Relaxed structures: CdSe0.3125Te0.6875/InSb on CdSe0.3125Te0.6875(110)

Each layer is strained to the substrate's lattice, and an alloy is one quasirandom cell.

Bulk CdSe0.3125Te0.6875, strained in its (110) plane (16 Cd, 5 Se and 11 Te atoms), relaxed in r2SCAN+rVV10:
32
Lattice="9.0495 0 0 0 12.798 0 0 0 9.0504" pbc="T T T"
Cd 4.533 0.029 1.133
Cd 9.045 6.221 1.139
Cd 9.042 0.099 1.235
Se 2.272 4.811 1.172
Se 6.781 4.798 1.167
Cd 4.534 6.287 1.228
Te 2.252 11.193 1.167
Te 6.799 11.197 1.169
Cd 2.166 3.207 3.301
Te 4.544 1.7 3.378
Se 9.026 1.691 3.38
Cd 6.877 3.291 3.387
Se 4.539 7.898 3.371
Te 9.036 7.92 3.373
Cd 2.361 9.456 3.395
Cd 6.689 9.477 3.386
Cd 0.001 0.121 5.554
Te 2.269 4.799 5.622
Se 6.776 4.785 5.621
Cd 4.618 6.367 5.556
Te 2.253 11.198 5.619
Te 6.797 11.202 5.619
Cd 4.522 0.055 5.652
Cd 8.95 6.305 5.653
Te 4.547 1.695 7.932
Te 9.029 1.683 7.933
Cd 6.786 3.399 7.925
Te 4.541 7.899 7.938
Te 9.037 7.909 7.943
Cd 2.261 9.567 7.916
Cd 6.792 9.592 7.926
Cd 2.266 3.32 8.018

Bulk InSb, strained in its (110) plane (InSb), relaxed in r2SCAN+rVV10:
{"group": "Imm2", "cell": {"a": 4.525, "b": 4.683, "c": 6.399}, "sites": [["In", "2a", 0, 0, 0.0031], ["Sb", "2b", 0, 0.5, 0.2469]]}

A superlattice of the two layers (32 Cd, 32 In, 32 Sb, 10 Se and 22 Te atoms), relaxed in r2SCAN:
128
Lattice="9.0495 0 0 0 12.798 0 0 0 36.8317" pbc="T T T"
Cd 9.046 6.199 0.988
Cd 4.524 12.774 1.035
Se 2.268 4.729 1.102
Se 6.785 4.724 1.144
Cd 4.532 6.259 1.122
Te 6.797 11.117 1.136
Cd 9.047 0.049 1.194
Te 2.252 11.108 1.176
Cd 2.171 3.097 3.246
Te 4.543 1.584 3.342
Te 9.033 7.789 3.321
Cd 6.689 9.35 3.342
Se 9.025 1.592 3.377
Cd 6.869 3.18 3.367
Se 4.546 7.771 3.351
Cd 2.364 9.306 3.376
Cd 0.003 0.012 5.539
Cd 4.618 6.256 5.547
Te 2.268 4.69 5.57
Se 6.777 4.679 5.593
Cd 8.952 6.203 5.626
Te 2.251 11.086 5.57
Te 6.797 11.093 5.563
Cd 4.521 12.743 5.628
Te 4.545 1.578 7.914
Te 9.031 1.571 7.909
Cd 6.785 3.283 7.889
Te 4.54 7.806 7.91
Te 9.037 7.808 7.918
Cd 2.258 9.47 7.878
Cd 6.794 9.497 7.883
Cd 2.266 3.21 7.97
Se 2.27 4.709 10.173
Se 6.781 4.698 10.168
Cd 9.045 6.127 10.176
Cd 4.533 6.182 10.239
Te 2.251 11.08 10.191
Te 6.798 11.084 10.193
Cd 4.531 12.718 10.177
Cd 9.041 12.785 10.257
Cd 2.17 3.112 12.303
Te 4.54 1.594 12.43
Se 9.026 1.597 12.39
Cd 6.869 3.188 12.377
Se 4.539 7.773 12.401
Te 9.037 7.796 12.438
Cd 2.364 9.327 12.405
Cd 6.687 9.351 12.401
Cd 0.001 12.776 14.518
Te 2.266 4.682 14.648
Se 6.78 4.681 14.616
Cd 4.614 6.246 14.594
Te 2.251 11.077 14.622
Te 6.798 11.081 14.632
Cd 8.955 6.199 14.746
Cd 4.522 12.712 14.685
Te 9.026 1.549 16.903
Cd 6.791 3.302 16.914
Te 4.543 7.908 16.914
Te 4.549 1.561 16.985
Cd 2.258 3.206 17.05
Te 9.034 7.916 16.994
Cd 2.266 9.594 17.022
Cd 6.786 9.63 17.051
Sb 6.789 4.829 19.242
Sb 2.262 4.837 19.288
Sb 2.263 11.238 19.258
Sb 6.787 11.238 19.297
In 4.528 0.055 19.402
In 9.047 0.06 19.352
In 4.53 6.448 19.374
In 9.044 6.444 19.425
Sb 0.005 1.703 21.636
In 6.787 3.34 21.618
Sb 4.522 8.111 21.64
In 2.263 9.764 21.64
Sb 4.521 1.706 21.666
In 2.263 3.354 21.656
Sb 0.004 8.116 21.67
In 6.787 9.751 21.664
In 0 0.136 23.979
In 4.525 0.133 23.993
Sb 2.263 4.893 24.005
Sb 6.787 4.887 23.975
In 4.526 6.53 23.971
In 9.049 6.526 23.984
Sb 2.262 11.292 23.999
Sb 6.788 11.294 24.009
Sb -0.001 1.699 26.324
Sb 4.526 1.704 26.321
In 2.262 3.337 26.345
In 6.789 3.342 26.329
Sb -0.001 8.085 26.32
Sb 4.526 8.08 26.322
In 2.264 9.72 26.33
In 6.787 9.721 26.337
In 4.525 0.129 28.644
In 0 0.133 28.663
Sb 2.263 4.888 28.69
Sb 6.787 4.884 28.686
In -0.001 6.524 28.652
In 4.526 6.528 28.67
Sb 2.263 11.293 28.661
Sb 6.788 11.294 28.663
Sb -0.001 1.671 31.021
Sb 4.526 1.676 30.985
In 2.262 3.31 31.023
In 6.788 3.314 31.031
Sb -0.001 8.112 30.965
Sb 4.526 8.104 31.002
In 2.264 9.748 31.012
In 6.786 9.748 31.008
In 4.527 0.161 33.348
Sb 2.262 4.902 33.34
In 4.526 6.54 33.338
In 9.048 6.539 33.279
In 0 0.162 33.403
Sb 6.789 4.896 33.362
Sb 2.263 11.305 33.36
Sb 6.787 11.303 33.353
In 2.259 9.599 35.594
In 6.791 9.585 35.574
Sb 4.521 1.682 35.697
In 2.262 3.308 35.659
In 6.788 3.3 35.69
Sb 0.003 7.966 35.672
Sb 4.522 7.972 35.743
Sb 0.004 1.677 35.772
